Relaxed structures from a DFT study of cyclo[CH2CH2CH2CH2CH] adsorbed on Rh(111)

They can include metastable forms and reference structures, such as a clean host or a free molecule. Learned potentials proposed many of the starting structures, and made any amorphous part.

A slab (C5H9Rh64), relaxed in rev-vdW-DF2 with the first 32 atoms held:
78
Lattice="10.7803 0 0 -5.3901 9.336 0 0 0 25" pbc="T T F"
Rh 0 1.556 6
Rh 2.695 1.556 6
Rh 5.39 1.556 6
Rh 8.085 1.556 6
Rh -1.347 3.89 6
Rh 1.347 3.89 6
Rh 4.043 3.89 6
Rh 6.738 3.89 6
Rh -2.695 6.224 6
Rh 0 6.224 6
Rh 2.695 6.224 6
Rh 5.39 6.224 6
Rh -4.043 8.558 6
Rh -1.348 8.558 6
Rh 1.348 8.558 6
Rh 4.043 8.558 6
Rh 1.347 0.778 8.2
Rh 4.043 0.778 8.2
Rh 6.738 0.778 8.2
Rh 9.433 0.778 8.2
Rh 0 3.112 8.2
Rh 2.695 3.112 8.2
Rh 5.39 3.112 8.2
Rh 8.085 3.112 8.2
Rh -1.347 5.446 8.2
Rh 1.347 5.446 8.2
Rh 4.043 5.446 8.2
Rh 6.738 5.446 8.2
Rh -2.695 7.78 8.2
Rh 0 7.78 8.2
Rh 2.695 7.78 8.2
Rh 5.39 7.78 8.2
Rh 5.386 0.001 10.36
Rh 10.775 0.003 10.361
Rh -1.35 2.343 10.365
Rh 1.339 2.343 10.366
Rh 4.035 2.339 10.364
Rh 6.733 2.339 10.363
Rh -2.695 4.674 10.366
Rh -0.005 4.684 10.383
Rh 2.685 4.674 10.367
Rh 5.384 4.673 10.364
Rh -4.041 7.004 10.37
Rh -1.343 7 10.378
Rh 1.332 7 10.377
Rh 4.031 7.004 10.37
Rh -2.698 9.335 10.365
Rh 2.687 9.335 10.364
Rh -0.007 1.551 12.525
Rh 2.687 1.562 12.53
Rh 5.383 1.566 12.527
Rh 8.079 1.561 12.531
Rh -1.361 3.888 12.532
Rh 1.346 3.887 12.535
Rh 4.041 3.893 12.529
Rh 6.724 3.893 12.528
Rh -2.709 6.231 12.537
Rh 2.692 6.23 12.537
Rh 5.381 6.23 12.533
Rh -4.056 8.566 12.533
Rh -1.363 8.58 12.522
Rh 1.343 8.578 12.521
Rh 4.038 8.565 12.532
Rh -0.008 6.247 12.671
H -1.193 3.776 14.761
H 1.117 3.764 14.772
C -0.023 6.519 14.77
H -2.183 5.979 14.903
H 2.129 5.956 14.925
H -0.018 7.617 14.883
C -1.222 5.857 15.445
C 1.162 5.844 15.457
C -0.812 4.386 15.62
C 0.735 4.377 15.628
H -1.371 6.335 16.434
H 1.304 6.32 16.448
H -1.254 3.926 16.516
H 1.162 3.913 16.529

A slab (C5H9Rh64), relaxed in rev-vdW-DF2 with the first 32 atoms held:
78
Lattice="10.7803 0 0 -5.3901 9.336 0 0 0 25" pbc="T T F"
Rh 0 1.556 6
Rh 2.695 1.556 6
Rh 5.39 1.556 6
Rh 8.085 1.556 6
Rh -1.347 3.89 6
Rh 1.347 3.89 6
Rh 4.043 3.89 6
Rh 6.738 3.89 6
Rh -2.695 6.224 6
Rh 0 6.224 6
Rh 2.695 6.224 6
Rh 5.39 6.224 6
Rh -4.043 8.558 6
Rh -1.348 8.558 6
Rh 1.348 8.558 6
Rh 4.043 8.558 6
Rh 1.347 0.778 8.2
Rh 4.043 0.778 8.2
Rh 6.738 0.778 8.2
Rh 9.433 0.778 8.2
Rh 0 3.112 8.2
Rh 2.695 3.112 8.2
Rh 5.39 3.112 8.2
Rh 8.085 3.112 8.2
Rh -1.347 5.446 8.2
Rh 1.347 5.446 8.2
Rh 4.043 5.446 8.2
Rh 6.738 5.446 8.2
Rh -2.695 7.78 8.2
Rh 0 7.78 8.2
Rh 2.695 7.78 8.2
Rh 5.39 7.78 8.2
Rh -0.001 0.005 10.364
Rh 2.69 0.016 10.375
Rh 5.38 0.006 10.363
Rh 8.078 0.004 10.364
Rh -1.349 2.339 10.364
Rh 1.352 2.327 10.38
Rh 4.027 2.332 10.375
Rh 6.726 2.338 10.364
Rh 0.005 4.662 10.38
Rh 2.689 4.665 10.367
Rh 5.381 4.668 10.363
Rh 8.08 4.672 10.362
Rh -4.046 7.014 10.372
Rh -1.356 7.008 10.366
Rh 1.339 7.003 10.365
Rh 4.036 7.005 10.362
Rh -0.046 1.558 12.528
Rh 5.387 1.558 12.53
Rh 8.065 1.561 12.529
Rh -1.374 3.901 12.531
Rh 4.048 3.902 12.519
Rh 6.729 3.897 12.53
Rh -2.703 6.226 12.532
Rh -0.015 6.237 12.533
Rh 2.688 6.234 12.526
Rh 5.38 6.226 12.533
Rh -4.05 8.561 12.54
Rh -1.344 8.56 12.526
Rh 1.339 8.562 12.53
Rh 4.024 8.553 12.524
Rh 1.336 3.895 12.556
Rh 2.675 1.567 12.661
H 1.448 3.607 14.483
H -3.863 8.982 14.702
H -0.264 1.348 14.842
C 2.539 1.652 14.765
H 3.607 1.549 15.013
C 1.95 2.966 15.29
C 1.68 0.531 15.371
H 2.712 3.642 15.704
C 0.368 1.21 15.756
H 2.185 0.117 16.265
C 0.823 2.578 16.266
H 0.017 3.326 16.305
H -0.241 0.638 16.47
H 1.24 2.477 17.282

A slab (C5H9Rh64), relaxed in rev-vdW-DF2 with the first 32 atoms held:
78
Lattice="10.7803 0 0 -5.3901 9.336 0 0 0 25" pbc="T T F"
Rh 0 1.556 6
Rh 2.695 1.556 6
Rh 5.39 1.556 6
Rh 8.085 1.556 6
Rh -1.347 3.89 6
Rh 1.347 3.89 6
Rh 4.043 3.89 6
Rh 6.738 3.89 6
Rh -2.695 6.224 6
Rh 0 6.224 6
Rh 2.695 6.224 6
Rh 5.39 6.224 6
Rh -4.043 8.558 6
Rh -1.348 8.558 6
Rh 1.348 8.558 6
Rh 4.043 8.558 6
Rh 1.347 0.778 8.2
Rh 4.043 0.778 8.2
Rh 6.738 0.778 8.2
Rh 9.433 0.778 8.2
Rh 0 3.112 8.2
Rh 2.695 3.112 8.2
Rh 5.39 3.112 8.2
Rh 8.085 3.112 8.2
Rh -1.347 5.446 8.2
Rh 1.347 5.446 8.2
Rh 4.043 5.446 8.2
Rh 6.738 5.446 8.2
Rh -2.695 7.78 8.2
Rh 0 7.78 8.2
Rh 2.695 7.78 8.2
Rh 5.39 7.78 8.2
Rh 2.691 0.001 10.357
Rh 10.772 0 10.36
Rh 1.345 2.346 10.362
Rh 4.033 2.349 10.366
Rh 6.731 2.339 10.357
Rh 9.428 2.339 10.361
Rh 0.001 4.672 10.362
Rh 2.691 4.691 10.391
Rh 5.382 4.674 10.357
Rh 8.079 4.672 10.358
Rh -1.348 7.004 10.361
Rh 1.36 6.993 10.402
Rh 4.024 7.003 10.381
Rh 6.715 6.999 10.383
Rh -0.003 9.33 10.356
Rh 2.69 9.335 10.357
Rh -0.005 1.565 12.53
Rh 2.681 1.554 12.52
Rh 5.384 1.557 12.52
Rh 8.077 1.568 12.526
Rh -1.362 3.893 12.53
Rh 1.321 3.885 12.529
Rh 4.044 3.857 12.527
Rh 6.747 3.884 12.519
Rh -2.704 6.228 12.527
Rh -4.049 8.574 12.526
Rh -1.372 8.573 12.525
Rh 1.327 8.621 12.547
Rh 4.041 8.603 12.511
Rh -0.062 6.209 12.553
Rh 5.41 6.234 12.555
Rh 2.732 6.232 12.86
H 1.204 7.062 13.48
C 4 5.781 14.634
H 5.025 6.228 14.63
H 4.122 3.534 14.691
H 1.747 3.942 14.873
C 2.896 6.615 14.981
H 3.008 7.697 15.102
C 3.823 4.423 15.301
C 2.341 4.384 15.704
H 0.883 6.055 15.686
C 1.947 5.859 15.888
H 4.492 4.389 16.183
H 2.155 3.765 16.592
H 2.148 6.187 16.926

A slab (C5H9Rh64), relaxed in rev-vdW-DF2 with the first 32 atoms held:
78
Lattice="10.7803 0 0 -5.3901 9.336 0 0 0 25" pbc="T T F"
Rh 0 1.556 6
Rh 2.695 1.556 6
Rh 5.39 1.556 6
Rh 8.085 1.556 6
Rh -1.347 3.89 6
Rh 1.347 3.89 6
Rh 4.043 3.89 6
Rh 6.738 3.89 6
Rh -2.695 6.224 6
Rh 0 6.224 6
Rh 2.695 6.224 6
Rh 5.39 6.224 6
Rh -4.043 8.558 6
Rh -1.348 8.558 6
Rh 1.348 8.558 6
Rh 4.043 8.558 6
Rh 1.347 0.778 8.2
Rh 4.043 0.778 8.2
Rh 6.738 0.778 8.2
Rh 9.433 0.778 8.2
Rh 0 3.112 8.2
Rh 2.695 3.112 8.2
Rh 5.39 3.112 8.2
Rh 8.085 3.112 8.2
Rh -1.347 5.446 8.2
Rh 1.347 5.446 8.2
Rh 4.043 5.446 8.2
Rh 6.738 5.446 8.2
Rh -2.695 7.78 8.2
Rh 0 7.78 8.2
Rh 2.695 7.78 8.2
Rh 5.39 7.78 8.2
Rh 2.693 0.004 10.364
Rh 10.767 0.004 10.368
Rh 1.339 2.339 10.362
Rh 4.038 2.333 10.365
Rh 6.731 2.332 10.363
Rh 9.421 2.332 10.369
Rh -0.005 4.679 10.37
Rh 2.684 4.676 10.368
Rh 5.383 4.671 10.363
Rh 8.079 4.671 10.364
Rh -1.349 7.008 10.363
Rh 1.343 7.018 10.379
Rh 4.032 7.007 10.365
Rh 6.731 7.006 10.363
Rh 0.004 9.334 10.379
Rh 2.679 9.332 10.379
Rh -0.005 1.563 12.53
Rh 2.68 1.564 12.53
Rh 5.372 1.577 12.525
Rh 8.075 1.562 12.534
Rh -1.356 3.894 12.534
Rh 1.339 3.889 12.53
Rh 4.034 3.894 12.53
Rh 6.731 3.897 12.529
Rh -2.705 6.225 12.529
Rh -0.011 6.228 12.535
Rh 2.698 6.219 12.534
Rh 5.393 6.222 12.526
Rh -4.052 8.563 12.53
Rh -1.375 8.563 12.524
Rh 4.046 8.557 12.535
Rh 1.322 8.572 12.667
H 2.837 6.328 14.767
H 4.002 8.322 14.787
C 1.046 8.713 14.761
H 7.999 0.959 14.927
H 0.434 6.57 14.891
H 0.097 9.266 14.868
C 1.016 7.343 15.437
C 7.609 0.066 15.457
C 2.494 6.963 15.624
C 3.275 8.298 15.637
H 7.26 0.428 16.445
H 0.519 7.451 16.422
H 2.663 6.35 16.521
H 3.881 8.437 16.543
